Relaxed structures: Hf3NbN4

In Hf3NbN4, one Nb atom in 4 was replaced by Ta or Bi. All runs used one cell of 32 atoms, in which the atoms and the lattice relaxed.

Hf3NbN4 (R-3m), relaxed in r2SCAN:
{"group": "R-3m", "cell": {"a": 3.18, "c": 31.211}, "sites": [["Hf", "3a", 0, 0, 0], ["Hf", "6c", 0, 0, 0.2486], ["N", "6c", 0, 0, 0.1243], ["N", "6c", 0, 0, 0.376], ["Nb", "3b", 0, 0, 0.5]]}

Hf3NbN4 (R-3m), relaxed in PBEsol:
{"group": "R-3m", "cell": {"a": 3.16, "c": 31.037}, "sites": [["Hf", "3a", 0, 0, 0], ["Hf", "6c", 0, 0, 0.2486], ["N", "6c", 0, 0, 0.1251], ["N", "6c", 0, 0, 0.3759], ["Nb", "3b", 0, 0, 0.5]]}

Hf3NbN4 (R-3m), relaxed in r2SCAN+SOC:
{"group": "R-3m", "cell": {"a": 3.179, "c": 31.199}, "sites": [["Hf", "3a", 0, 0, 0], ["Hf", "6c", 0, 0, 0.2486], ["N", "6c", 0, 0, 0.1242], ["N", "6c", 0, 0, 0.376], ["Nb", "3b", 0, 0, 0.5]]}

Ta substituting for Nb in Hf3NbN4 (R-3m), 1 in 4, relaxed in r2SCAN:
{"group": "R-3m", "cell": {"a": 6.365, "c": 31.127}, "sites": [["Hf", "3b", 0, 0, 0.5], ["Hf", "6c", 0, 0, 0.2541], ["Hf", "9d", 0, 0.5, 0.5], ["Hf", "18h", 0.0035, 0.5018, 0.2506], ["N", "6c", 0, 0, 0.1241], ["N", "6c", 0, 0, 0.3757], ["N", "18h", 0.0046, 0.5023, 0.8762], ["N", "18h", 0.0126, 0.5063, 0.625], ["Nb", "9e", 0, 0.5, 0], ["Ta", "3a", 0, 0, 0]]}

Ta substituting for Nb in Hf3NbN4 (R-3m), 1 in 4, relaxed in PBEsol:
{"group": "R-3m", "cell": {"a": 6.321, "c": 31.001}, "sites": [["Hf", "3b", 0, 0, 0.5], ["Hf", "6c", 0, 0, 0.2529], ["Hf", "9d", 0, 0.5, 0.5], ["Hf", "18h", 0.0021, 0.5011, 0.2509], ["N", "6c", 0, 0, 0.1241], ["N", "6c", 0, 0, 0.3749], ["N", "18h", 0.0024, 0.5012, 0.876], ["N", "18h", 0.0078, 0.5039, 0.6256], ["Nb", "9e", 0, 0.5, 0], ["Ta", "3a", 0, 0, 0]]}

Ta substituting for Nb in Hf3NbN4 (R-3m), 1 in 4, relaxed in r2SCAN+SOC:
{"group": "R-3m", "cell": {"a": 6.363, "c": 31.111}, "sites": [["Hf", "3b", 0, 0, 0.5], ["Hf", "6c", 0, 0, 0.2542], ["Hf", "9d", 0, 0.5, 0.5], ["Hf", "18h", 0.0037, 0.5018, 0.2505], ["N", "6c", 0, 0, 0.1241], ["N", "6c", 0, 0, 0.3757], ["N", "18h", 0.0048, 0.5024, 0.8762], ["N", "18h", 0.0129, 0.5065, 0.625], ["Nb", "9e", 0, 0.5, 0], ["Ta", "3a", 0, 0, 0]]}

Bi substituting for Nb in Hf3NbN4 (R-3m), 1 in 4, relaxed in r2SCAN:
{"group": "R-3m", "cell": {"a": 6.408, "c": 31.852}, "sites": [["Bi", "3a", 0, 0, 0], ["Hf", "3b", 0, 0, 0.5], ["Hf", "6c", 0, 0, 0.2506], ["Hf", "9d", 0, 0.5, 0.5], ["Hf", "18h", 0.0073, 0.5037, 0.2492], ["N", "6c", 0, 0, 0.1246], ["N", "6c", 0, 0, 0.3763], ["N", "18h", 0.0021, 0.5011, 0.8745], ["N", "18h", 0.0065, 0.5032, 0.3811], ["Nb", "9e", 0, 0.5, 0]]}

Bi substituting for Nb in Hf3NbN4 (R-3m), 1 in 4, relaxed in PBEsol:
{"group": "R-3m", "cell": {"a": 6.381, "c": 31.436}, "sites": [["Bi", "3a", 0, 0, 0], ["Hf", "3b", 0, 0, 0.5], ["Hf", "6c", 0, 0, 0.25], ["Hf", "9d", 0, 0.5, 0.5], ["Hf", "18h", 0.0068, 0.5034, 0.2496], ["N", "6c", 0, 0, 0.1244], ["N", "6c", 0, 0, 0.375], ["N", "18h", 0.0009, 0.5004, 0.8746], ["N", "18h", 0.009, 0.5045, 0.3789], ["Nb", "9e", 0, 0.5, 0]]}

Bi substituting for Nb in Hf3NbN4 (R-3m), 1 in 4, relaxed in r2SCAN+SOC:
{"group": "R-3m", "cell": {"a": 6.397, "c": 31.994}, "sites": [["Bi", "3b", 0, 0, 0.5], ["Hf", "3a", 0, 0, 0], ["Hf", "6c", 0, 0, 0.2502], ["Hf", "9e", 0, 0.5, 0], ["Hf", "18h", 0.0067, 0.5033, 0.7492], ["N", "6c", 0, 0, 0.1233], ["N", "6c", 0, 0, 0.3753], ["N", "18h", 0.0009, 0.5005, 0.3743], ["N", "18h", 0.009, 0.5045, 0.882], ["Nb", "9d", 0, 0.5, 0.5]]}
